Relaxed structures: amorphous SiO2/HfO2 with an oxide layer of 75% Ti and 25% Zr

Each slab has the added oxide between SiO2 below and HfO2 above. Learned potentials melted, quenched and relaxed it. DFT then relaxed only its middle, for up to 12 steps.

A slab (Hf24O112Si24Ti6Zr2), relaxed in r2SCAN:
168
Lattice="10.5 0 0 0 10.5 0 0 0 29" pbc="T T F"
O 9.89 1.242 5.229
O 2.17 0.05 5.269
O 4.675 0.869 5.294
O 7.197 1.579 5.471
O 4.207 8.718 5.631
O 5.341 3.475 5.75
Si 0.76 0.581 5.922
Si 3.661 10.243 5.899
Si 5.706 1.906 6.014
O 4.379 6.017 6.008
O 2.787 3.875 6.111
Si 8.631 1.666 6.222
Si 4.265 4.461 6.463
Si 4.683 7.5 6.621
O 0.191 9.733 6.628
O 1.183 1.843 6.847
O 8.65 3.185 6.811
O 0.354 4.46 6.779
O 6.298 7.531 6.883
Si 1.56 3.396 7.058
O 8.454 5.859 7.186
Si 9.352 4.511 7.415
O 8.646 0.603 7.464
O 3.704 10.429 7.524
O 5.608 1.663 7.631
Si 7.62 7.162 7.77
O 8.622 8.437 7.767
Si 9.533 9.768 7.771
O 3.813 7.754 7.977
O 4.452 4.374 8.088
Si 4.726 0.668 8.554
O 2.054 3.38 8.604
O 9.582 4.357 9.011
Si 3.591 3.374 9.126
O 7.05 6.79 9.2
O 10.302 9.768 9.21
O 3.957 1.818 9.409
Si 3.365 7.675 9.548
O 5.693 10.353 9.512
O 2.274 8.858 9.788
O 2.612 6.389 10.193
O 4.781 7.796 10.325
Si 0.87 9.435 10.384
Si 6.353 7.479 10.47
O 3.566 4.044 10.575
Si 9.834 4.24 10.611
O 0.882 4.588 10.939
O 7.16 8.821 10.873
O 9.488 2.704 10.952
Si 6.455 10.27 10.952
Si 2.423 5.062 11.113
O 1.243 0.291 11.18
O 7.648 0.815 11.192
O 8.921 5.18 11.598
O 6.636 6.429 11.606
O 0.2 8.481 11.555
Si 8.643 1.822 12.014
O 5.272 10.252 12.079
Si 7.83 5.921 12.545
Si 0.946 0.703 12.716
O 2.747 4.998 12.711
O 9.832 1.027 12.856
O 7.686 2.75 12.894
O 1.988 1.894 13.043
O 4.907 7.765 13.262
O 8.637 7.144 13.378
Ti 10.403 8.246 13.351
Si 5.225 9.351 13.437
O 6.826 5.213 13.613
Ti 2.192 3.552 13.766
O 1.241 9.967 13.787
O 6.78 9.464 13.946
O 1.014 7.011 13.985
O 0.529 3.869 14.137
Ti 5.123 6.359 14.488
O 4.222 9.98 14.532
Zr 7.027 3.322 14.693
O 9.457 9.171 14.681
Ti 7.721 8.289 14.867
O 7.978 1.547 15.185
O 3.391 6.579 15.204
O 3.173 3.372 15.319
O 5.362 4.619 15.423
Si 1.803 6.811 15.433
O 8.414 4.378 15.508
O 6.275 7.244 15.485
Hf 2.599 9.984 15.597
Hf 10.201 3.966 15.973
Zr 9.113 0.359 16.062
O 1.515 8.301 16.093
O 5.635 2.296 16.206
Si 4.505 3.491 16.225
O 1.08 5.576 16.228
O 2.171 1.211 16.362
O 10.318 2.054 16.518
O 7.772 9.118 16.504
O 3.052 9.677 17.591
O 8.15 0.737 17.789
O 4.384 3.795 17.816
Ti 1.249 1.646 17.859
O 9.843 4.301 17.933
O 0.167 10.38 17.875
O 1.778 3.426 18.119
O 7.684 6.801 18.05
O 2.46 6.914 18.102
O 5.257 6.893 18.078
O 10.444 7.125 18.142
Hf 6.505 8.552 18.096
O 5.559 10.422 18.055
O 7.165 3.722 18.195
Hf 6.456 1.768 18.256
Hf 1.132 5.378 18.448
Hf 1.336 8.637 18.365
Ti 6.537 5.417 18.665
O 2.595 1.392 19.256
O 7.957 8.94 19.425
Hf 3.961 10.32 19.39
Hf 9.207 0.18 19.495
Hf 3.452 3.322 19.523
Hf 9.057 7.114 19.548
Hf 8.884 3.58 19.566
Hf 3.855 6.935 19.551
O 10.385 1.895 19.743
O 5.06 1.845 19.821
O 2.655 5.161 19.846
O 7.799 1.814 19.87
O 2.679 8.75 19.886
O 5.244 8.681 19.923
O 5.215 5.265 19.998
O 7.854 5.357 19.997
O 10.437 8.873 19.994
O 10.406 5.345 20.069
O 4.034 0.049 21.635
O 9.284 0.046 21.629
O 4.043 3.542 21.634
O 9.294 3.536 21.63
O 9.288 7.046 21.631
O 4.036 7.051 21.638
O 1.312 0.047 21.829
O 6.562 0.045 21.831
O 1.321 3.543 21.822
O 6.571 3.544 21.822
O 1.314 7.045 21.829
O 6.563 7.047 21.832
Hf 0.2 1.795 22.114
Hf 5.449 1.796 22.117
Hf 0.205 5.291 22.113
Hf 5.454 5.293 22.119
Hf 0.199 8.796 22.115
Hf 5.447 8.797 22.123
Hf 2.783 0.047 23.219
Hf 8.035 0.044 23.215
Hf 2.787 3.543 23.217
Hf 8.038 3.541 23.213
Hf 2.785 7.046 23.22
Hf 8.038 7.044 23.216
O 1.635 1.799 23.644
O 4.078 1.796 23.592
O 6.888 1.797 23.643
O 9.328 1.79 23.588
O 1.641 5.293 23.643
O 4.081 5.295 23.588
O 6.893 5.292 23.643
O 9.332 5.29 23.581
O 1.636 8.796 23.642
O 4.076 8.801 23.595
O 6.888 8.795 23.646
O 9.328 8.796 23.586

A slab (Hf24O112Si24Ti6Zr2), relaxed in r2SCAN:
168
Lattice="10.5 0 0 0 10.5 0 0 0 29" pbc="T T F"
O 2.688 8.373 5.186
O 5.634 8.903 5.226
O 8.114 7.74 5.283
O 8.917 5.226 5.518
O 0.233 7.231 5.508
O 9.83 2.774 5.731
O 7.098 3.295 5.935
O 2.514 5.866 5.856
Si 9.237 6.753 5.946
Si 4.132 8.754 5.888
O 1.936 1.716 6.006
Si 1.753 7.309 6.033
Si 7.04 8.724 6.03
O 4.581 2.198 6.196
Si 8.638 3.799 6.231
O 4.945 4.82 6.176
O 7.721 10.191 6.249
O 3.812 10.216 6.496
O 10.269 0.332 6.602
Si 0.407 1.832 6.558
Si 5.612 3.394 6.6
Si 3.354 1.25 6.707
Si 3.883 5.871 6.751
O 4.424 7.41 6.776
Si 8.854 0.055 7.362
O 9.16 6.843 7.569
O 6.888 8.104 7.552
O 1.863 7.658 7.653
O 8.757 3.938 7.858
O 0.353 2.418 8.096
O 8.46 1.379 8.212
O 5.71 3.415 8.204
O 3.043 1.366 8.276
O 3.432 5.638 8.306
Si 8.254 7.881 8.423
O 9.001 9.326 8.406
Si 9.342 2.672 8.69
Si 2.546 6.866 8.931
Si 6.014 3.776 9.739
Si 3.241 0.822 9.801
O 6.937 5.093 9.854
O 8.017 7.43 9.909
O 2.643 9.807 9.962
O 4.815 0.694 10.109
O 9.296 2.856 10.268
O 6.68 2.472 10.432
O 2.26 7.255 10.381
O 4.595 4.094 10.466
O 2.521 1.849 10.811
Si 7.163 6.4 10.805
Si 5.832 1.302 11.224
O 5.738 7.064 11.177
Si 2.383 8.787 11.22
O 6.788 0.095 11.7
Si 9.419 2.568 11.885
O 1.024 9.089 11.921
O 3.746 8.532 12.033
O 0.483 2.765 12.111
O 8.065 6.057 12.089
O 4.981 2.104 12.348
Si 1.999 2.32 12.278
Ti 4.557 3.932 12.263
O 9.023 1.099 12.417
Si 4.745 7.307 12.455
O 8.919 8.963 12.521
O 3.904 5.927 12.675
Si 8.061 10.306 12.712
O 8.587 3.607 12.781
O 6.152 4.488 12.808
O 2.763 3.667 12.852
Si 7.677 4.881 13.15
O 2.149 1.162 13.374
Ti 0.006 8.409 13.454
O 1.542 7.246 13.648
O 5.638 7.815 13.718
O 0.448 4.695 14.066
Zr 2.254 5.554 14.116
O 7.396 10.204 14.207
O 0.173 9.721 14.635
O 7.621 5.4 14.659
O 9.685 7.185 14.666
Zr 1.101 0.893 15.005
Ti 6.238 9.001 14.957
O 4.774 10.177 15.059
O 0.04 2.479 15.411
O 3.867 5.926 15.383
Si 0.206 4.099 15.55
Ti 8.649 6.401 15.79
O 7.54 7.99 16.109
O 1.63 4.592 16.244
O 9.53 4.833 16.376
O 2.426 0.781 16.466
O 2.811 8.364 16.595
Ti 3.935 10 16.636
Ti 4.106 6.969 16.726
O 5.311 8.474 16.729
O 5.211 0.227 17.865
O 5.627 6.261 17.967
O 8.21 6.385 18.053
Hf 6.992 8.104 18.141
O 0.416 9.938 18.118
O 0.463 2.883 18.166
O 5.689 3.045 18.208
O 3.061 6.359 18.18
O 0.541 6.551 18.187
O 7.882 10.007 18.234
O 2.928 2.965 18.295
O 8.151 2.951 18.278
Hf 1.615 4.639 18.371
Hf 1.685 1.235 18.541
Hf 1.622 8.261 18.536
O 2.924 9.953 18.504
Hf 6.858 1.332 18.596
Hf 6.906 4.653 18.601
O 5.425 8.314 19.536
Hf 9.603 2.932 19.703
Hf 4.292 3.02 19.736
Hf 9.601 6.486 19.682
Hf 9.491 9.952 19.652
Hf 4.341 6.458 19.778
Hf 4.4 10.074 19.802
O 0.185 4.705 19.872
O 0.194 1.159 19.966
O 8.148 8.133 20.026
O 0.168 8.26 20.007
O 5.543 1.266 20.127
O 2.943 4.764 20.141
O 5.509 4.768 20.059
O 8.192 1.205 20.178
O 2.963 1.271 20.201
O 8.179 4.763 20.169
O 2.918 8.082 20.187
O 4.076 2.973 21.842
O 9.327 2.966 21.845
O 4.082 6.465 21.842
O 9.331 6.468 21.842
O 4.08 9.963 21.845
O 9.33 9.965 21.844
O 1.551 2.966 22.04
O 6.801 2.967 22.039
O 1.557 6.469 22.034
O 6.806 6.468 22.041
O 1.554 9.967 22.04
O 6.804 9.966 22.036
Hf 2.667 1.217 22.329
Hf 7.918 1.217 22.328
Hf 2.669 4.718 22.326
Hf 7.918 4.717 22.328
Hf 2.673 8.218 22.328
Hf 7.922 8.217 22.329
Hf 0.081 2.966 23.428
Hf 5.33 2.967 23.426
Hf 0.088 6.467 23.424
Hf 5.335 6.467 23.428
Hf 0.085 9.964 23.428
Hf 5.338 9.965 23.426
O 4.041 1.222 23.797
O 9.29 1.218 23.801
O 1.231 4.717 23.849
O 4.038 4.72 23.803
O 9.291 4.72 23.799
O 4.046 8.216 23.802
O 9.296 8.218 23.802
O 1.23 1.216 23.855
O 6.481 1.215 23.851
O 6.48 4.716 23.852
O 1.237 8.215 23.851
O 6.487 8.218 23.854

A slab (Hf24O112Si24Ti6Zr2), relaxed in r2SCAN:
168
Lattice="10.5 0 0 0 10.5 0 0 0 29" pbc="T T F"
O 8.064 9.692 5.2
O 6.904 7.275 5.442
O 8.141 2.042 5.642
O 1.685 6.778 5.711
O 9.667 7.594 5.716
O 1.143 9.414 5.705
O 4.306 6.373 5.838
Si 8.178 8.204 5.906
O 1.596 1.596 6.019
O 2.412 4.269 6.08
Si 8.206 0.493 6.195
Si 0.683 7.931 6.239
O 10.346 3.455 6.394
Si 2.838 5.842 6.365
Si 5.647 7.048 6.494
Si 0.858 0.258 6.587
O 9.749 0.4 6.71
Si 1.409 3.101 6.652
Si 8.802 3.103 6.718
O 8.108 4.556 6.893
O 5.395 8.51 7.223
O 6.993 0.261 7.29
O 7.948 8.412 7.526
O 6.148 6.028 7.642
O 0.767 7.976 7.87
O 2.857 6.079 7.959
Si 6.639 9.309 7.959
O 8.52 2.298 8.115
O 1.36 10.481 8.11
O 1.627 2.932 8.239
Si 7.375 5.182 8.21
Si 0.899 9.18 8.96
O 6.852 3.969 9.144
O 4.145 4.187 9.349
O 8.107 6.142 9.331
Si 3.056 5.406 9.412
O 6.304 9.466 9.49
Si 7.95 2.786 9.553
O 10.072 9.352 9.835
Si 1.531 3.133 9.875
O 2.212 8.984 9.87
O 1.651 4.767 9.974
O 5.073 1.729 10.076
O 7.677 1.399 10.313
Si 4.337 3.077 10.52
O 3.616 6.437 10.495
Ti 6.22 0.408 10.568
O 8.847 3.579 10.648
O 2.812 2.569 10.768
Si 7.651 6.641 10.828
O 6.116 7.197 10.829
O 0.506 2.349 10.863
O 8.722 7.727 11.352
Si 9.877 8.838 11.366
Si 4.625 7.208 11.475
Si 2.262 9.115 11.475
O 3.759 8.568 11.803
O 4.912 3.746 11.881
O 0.861 8.338 11.894
O 7.717 5.473 11.962
O 2.173 0.114 12.101
Si 8.368 4.003 12.127
O 9.38 10.103 12.234
O 6.128 10.174 12.162
Ti 1.393 1.739 12.446
O 7.232 3.034 12.783
O 4.822 6.594 12.956
Si 5.663 3.199 13.22
O 9.615 3.945 13.174
O 5.067 1.776 13.647
O 2.301 2.728 13.67
O 0.248 1.258 13.877
Zr 5.561 10.406 14.027
Ti 9.558 10.401 14.021
O 9.999 6.245 14.187
O 7.622 9.737 14.298
Si 4.488 7.205 14.415
O 10.48 8.899 14.396
O 5.567 4.168 14.537
O 4.432 8.817 14.478
Si 9.67 4.698 14.612
O 3.149 6.416 14.913
Si 10.018 7.545 15.129
O 8.177 4.785 15.279
O 5.75 6.825 15.411
Zr 2.135 2.531 15.666
O 0.114 3.995 15.734
Ti 6.488 5.191 15.702
O 6.161 0.337 15.992
O 9.124 0.329 16.012
O 8.67 7.883 16.013
O 3.383 1.047 16.122
Ti 7.646 9.704 16.132
O 0.509 7.134 16.346
O 3.22 3.895 16.529
Ti 2.308 6.346 16.518
O 2.801 7.942 17.06
Hf 4.734 0.635 17.562
O 0.853 2.193 17.641
O 6.237 5.121 17.556
O 5.917 2.356 17.798
O 8.75 2.392 17.822
O 1.189 5.338 17.823
O 5.928 9.152 17.755
O 8.924 5.777 17.88
O 0.464 9.393 17.891
O 8.479 9.43 17.913
Hf 9.797 0.638 18.038
Hf 9.948 4.056 17.968
Hf 9.669 7.697 18.019
O 3.748 5.907 18.061
Hf 4.498 3.878 18.221
Hf 4.393 7.882 18.359
O 3.593 1.987 18.614
O 3.538 9.799 18.651
Hf 7.255 2.313 19.35
Hf 7.308 5.687 19.337
Hf 1.869 2.401 19.438
Hf 1.777 9.2 19.378
Hf 7.127 9.351 19.449
Hf 2.124 5.806 19.505
O 8.271 7.547 19.529
O 8.452 0.608 19.618
O 8.391 4.044 19.605
O 3.095 4.075 19.737
O 0.529 7.457 19.688
O 5.875 0.521 19.777
O 0.803 0.582 19.8
O 0.512 3.956 19.797
O 5.79 7.484 19.823
O 5.83 4.06 19.864
O 3.053 7.606 19.853
O 1.692 2.279 21.506
O 6.948 2.275 21.514
O 1.696 5.774 21.506
O 6.947 5.769 21.511
O 1.692 9.272 21.505
O 6.941 9.278 21.513
O 4.417 2.275 21.699
O 9.668 2.279 21.71
O 4.42 5.775 21.707
O 9.669 5.778 21.703
O 4.416 9.277 21.708
O 9.662 9.275 21.697
Hf 0.278 0.525 21.986
Hf 5.532 0.527 21.997
Hf 0.283 4.029 21.991
Hf 5.534 4.024 21.994
Hf 0.282 7.528 21.987
Hf 5.53 7.526 21.994
Hf 2.944 2.274 23.09
Hf 8.196 2.276 23.1
Hf 2.944 5.774 23.093
Hf 8.197 5.775 23.095
Hf 2.941 9.275 23.092
Hf 8.196 9.274 23.094
O 1.645 0.525 23.458
O 4.087 0.529 23.518
O 6.898 0.529 23.473
O 9.34 0.521 23.514
O 1.647 4.03 23.468
O 4.089 4.021 23.513
O 6.899 4.025 23.472
O 9.342 4.03 23.519
O 1.649 7.527 23.462
O 4.09 7.524 23.518
O 6.901 7.524 23.464
O 9.343 7.527 23.515

A slab (Hf24O112Si24Ti6Zr2), relaxed in r2SCAN:
168
Lattice="10.5 0 0 0 10.5 0 0 0 29" pbc="T T F"
O 3.106 8.949 5.195
O 0.48 10.253 5.224
O 5.95 8.423 5.346
O 4.925 0.256 5.676
O 8.492 9.428 5.783
O 8.967 1.576 5.924
Si 4.584 9.181 5.873
Si 1.683 9.349 5.918
O 7.892 6.78 6.021
Si 9.61 0.079 6.102
Si 7.364 8.308 6.19
O 0.907 7.991 6.311
O 6.48 2.259 6.439
O 8.209 4.13 6.614
O 10.202 5.732 6.734
Si 8.014 2.541 6.846
Si 5.309 1.259 6.88
Si 8.597 5.654 6.965
O 3.987 2.076 7.248
O 2.145 10.183 7.23
Si 0.682 6.831 7.39
O 4.511 8.769 7.467
O 10.131 0.107 7.66
O 2.105 6.207 7.761
O 7.072 8.589 7.774
O 5.833 0.377 8.142
Si 1.116 0.447 8.223
O 1.533 2.036 8.208
O 8.243 2.182 8.418
Si 3.064 2.583 8.446
Si 5.747 9.278 8.412
O 3.358 4.165 8.514
O 8.265 6.064 8.515
O 0.012 7.313 8.794
Si 2.675 5.5 9.081
Si 9.206 6.851 9.62
O 1.064 10.38 9.733
O 3.454 1.899 9.897
O 1.276 5.195 9.927
O 5.521 8.858 9.886
Si 8.107 2.076 10.02
O 3.782 6.212 10.094
O 8.719 8.23 10.327
O 6.61 1.577 10.538
O 9.466 1.339 10.551
O 8.214 3.556 10.599
O 6.248 5.561 10.947
Si 0.298 0.517 11.014
O 9.306 5.933 10.959
Si 2.914 2.244 11.405
O 2.575 3.799 11.415
Si 4.829 6.212 11.39
Si 5.783 9.091 11.436
Si 1.378 4.905 11.53
Ti 7.85 4.963 11.567
O 1.54 1.352 11.733
O 7.285 9.636 11.722
Si 8.747 8.934 11.78
Si 5.757 1.326 11.919
O 10.097 9.854 11.941
O 4.981 10.384 11.948
O 5.238 7.701 11.998
O 4.335 2.157 12.333
O 1.763 6.28 12.258
O 0.357 4.192 12.632
O 4.259 5.558 12.756
O 6.897 1.565 13.038
O 8.545 8.087 13.161
O 7.619 4.353 13.252
O 2.34 3.048 13.909
Zr 2.86 6.412 13.9
Si 1.004 3.903 14.13
O 3.851 8.178 14.359
O 1.292 7.874 14.472
Si 7.032 1.171 14.62
Si 7.921 8.543 14.619
Ti 3.8 2.148 14.723
O 7.445 10.097 14.713
Ti 8.427 4.109 14.841
O 9.395 5.612 14.847
O 2.958 0.607 14.877
O 10.351 3.169 15.027
O 1.452 5.265 14.967
O 5.546 1.532 15.139
O 6.61 7.678 15.059
O 8.244 2.012 15.338
Zr 2.18 9.374 15.458
O 9.13 8.295 15.646
Ti 4.919 7.671 15.74
Hf 0.002 6.922 15.777
O 4.064 6.073 15.856
O 0.463 0.218 16.064
O 3.63 3.236 16.162
O 7.342 4.581 16.151
Ti 10.139 1.769 16.381
O 3.818 8.966 16.629
O 1.187 8.31 17.013
O 1.015 2.543 17.496
Hf 4.035 4.567 17.491
O 9.793 6.13 17.737
O 9.276 0.85 17.851
O 5.675 3.362 17.91
O 5.664 5.882 17.93
O 9.134 3.485 17.974
O 2.181 5.468 18.029
O 5.911 8.573 18.034
O 2.274 0.143 18.118
Hf 7.296 4.475 18.118
Hf 0.308 9.798 18.135
O 8.978 8.809 18.232
O 5.842 0.551 18.276
Hf 0.413 4.413 18.348
Hf 4.185 9.863 18.362
Ti 7.376 9.618 18.734
O 3.561 3.072 19.1
Hf 2.059 1.772 19.417
Hf 9.133 2.001 19.547
Hf 5.48 2.11 19.474
Hf 2.214 6.917 19.534
Hf 5.655 7.088 19.5
Hf 9.281 7.198 19.49
O 3.79 8.258 19.476
O 0.607 8.256 19.556
O 7.343 3.002 19.709
O 7.573 5.812 19.762
O 0.346 0.502 19.903
O 0.447 3.096 19.886
O 7.684 0.437 20.006
O 3.91 0.663 20.005
O 0.417 5.748 19.997
O 3.976 5.812 19.997
O 7.375 8.308 20.005
O 2.194 1.674 21.617
O 5.695 1.674 21.62
O 9.195 1.675 21.62
O 2.196 6.926 21.626
O 5.695 6.922 21.623
O 9.198 6.926 21.623
O 2.199 4.399 21.815
O 5.697 4.396 21.817
O 9.198 4.399 21.82
O 2.198 9.647 21.818
O 5.698 9.646 21.814
O 9.197 9.647 21.817
Hf 0.446 0.262 22.101
Hf 3.949 0.26 22.1
Hf 7.449 0.262 22.103
Hf 0.448 5.514 22.108
Hf 3.948 5.513 22.105
Hf 7.448 5.511 22.105
Hf 2.197 2.924 23.203
Hf 5.697 2.923 23.206
Hf 9.197 2.924 23.206
Hf 2.196 8.176 23.21
Hf 5.697 8.175 23.207
Hf 9.197 8.175 23.207
O 0.447 1.629 23.573
O 3.947 1.628 23.571
O 7.448 1.628 23.577
O 0.45 4.069 23.63
O 3.947 4.07 23.63
O 7.446 4.069 23.632
O 0.446 6.88 23.581
O 3.949 6.879 23.579
O 7.448 6.879 23.576
O 0.446 9.323 23.63
O 3.948 9.321 23.631
O 7.446 9.32 23.631

A slab (Hf24O112Si24Ti6Zr2), relaxed in r2SCAN:
168
Lattice="10.5 0 0 0 10.5 0 0 0 29" pbc="T T F"
O 5.563 3.87 5.252
O 8.309 4.967 5.266
O 2.836 3.386 5.486
O 0.028 6.51 5.525
O 0.514 9.245 5.641
O 0.252 3.848 5.749
O 1.137 1.319 5.944
Si 7.028 4.199 5.954
Si 9.777 5.136 5.988
O 6.629 0.207 6.146
Si 4.324 3.213 6.128
O 9.182 0.542 6.165
O 7.637 2.713 6.162
Si 1.472 2.885 6.222
O 4.456 1.588 6.257
O 4.326 9.26 6.305
Si 0.607 7.782 6.355
Si 0.201 0.11 6.476
Si 5.103 0.162 6.698
Si 7.81 1.194 6.662
O 2.194 7.564 6.674
O 6.644 5.121 7.249
Si 3.623 8.075 7.244
O 4.559 6.758 7.458
O 4.365 4.037 7.55
O 9.522 5.233 7.575
O 10.154 7.907 7.679
O 1.792 2.909 7.814
Si 5.218 5.362 8.017
O 0.399 10.289 8.098
O 5.194 0.178 8.306
O 7.838 1.337 8.263
O 3.38 8.829 8.67
Si 10.381 8.952 8.911
O 2.788 0.772 9.091
Si 9.159 5.252 9.122
Si 2.33 2.311 9.239
Si 3.964 10.208 9.258
O 8.522 3.789 9.413
O 8.164 6.486 9.51
Si 7.695 2.393 9.553
O 5.224 5.619 9.577
O 8.925 9.104 9.586
O 3.612 3.035 9.906
O 0.056 5.523 9.889
O 0.861 8.14 9.948
O 6.175 2.875 9.959
O 2.585 6.029 10.204
Si 8.013 7.921 10.249
O 6.467 8.408 10.208
O 1.187 2.308 10.391
Si 1.078 6.6 10.534
Si 4.11 5.916 10.733
O 8.313 1.599 10.812
O 4.453 9.924 10.783
Si 4.876 3.192 10.909
Si 5.307 8.645 11.297
O 4.407 7.321 11.457
O 4.513 4.641 11.653
O 8.404 7.815 11.798
Si 1.302 1.804 11.936
O 1.811 0.246 12.075
O 0.814 6.614 12.11
O 4.97 2.279 12.24
Si 8.741 1.618 12.363
O 10.318 1.945 12.54
O 2.361 2.668 12.814
O 5.866 8.899 12.818
O 8.391 0.22 13.054
O 7.953 2.771 13.237
Ti 1.696 9.529 13.441
Zr 8.464 8.764 13.494
O 0.014 9.038 13.574
Ti 3.934 2.516 13.749
O 2.415 7.886 13.908
Zr 0.44 6.772 14.049
O 5.922 6.709 14.305
Si 5.71 8.28 14.339
O 4.623 0.959 14.439
O 9.053 7.067 14.403
O 1.106 5.049 14.839
O 4.292 4.053 14.872
Ti 7.882 2.638 15.031
O 6.948 9.099 15.063
O 2.224 10.191 15.056
O 4.501 8.836 15.267
O 2.57 2.303 15.471
Ti 5.504 0.13 15.806
O 6.863 1.374 15.828
O 9.528 2.504 15.774
Hf 5.542 5.481 15.812
O 7.08 4.074 15.897
O 3.563 6.314 15.936
O 0.897 7.762 15.909
Ti 2.809 7.967 15.883
Hf 2.448 4.395 15.97
Si 2.547 0.845 16.166
O 3.982 0.561 16.935
O 6.199 6.935 17.196
O 1.411 0.418 17.269
O 1.263 3.323 17.3
Ti 9.994 2.9 17.482
O 9.137 7.186 17.535
O 6.05 9.827 17.534
O 5.339 4.659 17.743
Hf 0.246 8.457 17.69
O 9.127 9.735 17.699
O 9.053 4.439 17.797
O 2.362 8.273 17.788
Hf 7.46 8.38 17.836
O 2.279 5.357 17.881
Hf 7.011 3.498 18.018
O 8.439 1.982 18.186
O 5.877 2.156 18.793
Hf 5.455 0.354 19.165
Hf 2.056 0.479 19.198
O 0.312 1.917 19.177
O 3.129 2.092 19.158
Hf 2.008 3.682 19.17
Hf 9.22 5.947 19.206
Hf 5.644 6.089 19.209
Hf 9.19 0.524 19.28
Hf 2.459 6.707 19.329
O 0.411 7.193 19.281
O 4.264 7.411 19.416
O 7.418 7.221 19.471
O 7.298 4.646 19.68
O 0.358 9.824 19.683
O 7.334 10.05 19.713
O 0.303 4.635 19.827
O 3.634 4.839 19.84
O 3.729 9.999 19.77
O 2.05 0.664 21.387
O 5.555 0.661 21.386
O 9.053 0.665 21.387
O 2.059 5.914 21.4
O 5.558 5.913 21.4
O 9.06 5.918 21.407
O 2.054 3.387 21.592
O 5.557 3.386 21.589
O 9.056 3.391 21.595
O 2.058 8.634 21.584
O 5.556 8.632 21.585
O 9.057 8.637 21.593
Hf 0.307 4.505 21.888
Hf 3.806 4.502 21.881
Hf 7.306 4.505 21.886
Hf 0.308 9.752 21.869
Hf 3.807 9.751 21.867
Hf 7.306 9.75 21.871
Hf 2.053 1.912 22.975
Hf 5.554 1.912 22.974
Hf 9.053 1.912 22.976
Hf 2.06 7.168 22.982
Hf 5.557 7.166 22.983
Hf 9.059 7.169 22.989
O 0.302 0.618 23.344
O 3.805 0.619 23.338
O 7.303 0.618 23.343
O 0.304 3.059 23.41
O 3.804 3.06 23.404
O 7.303 3.059 23.408
O 0.314 5.872 23.364
O 3.81 5.871 23.355
O 7.307 5.871 23.361
O 0.311 8.315 23.402
O 3.808 8.316 23.403
O 7.305 8.314 23.404
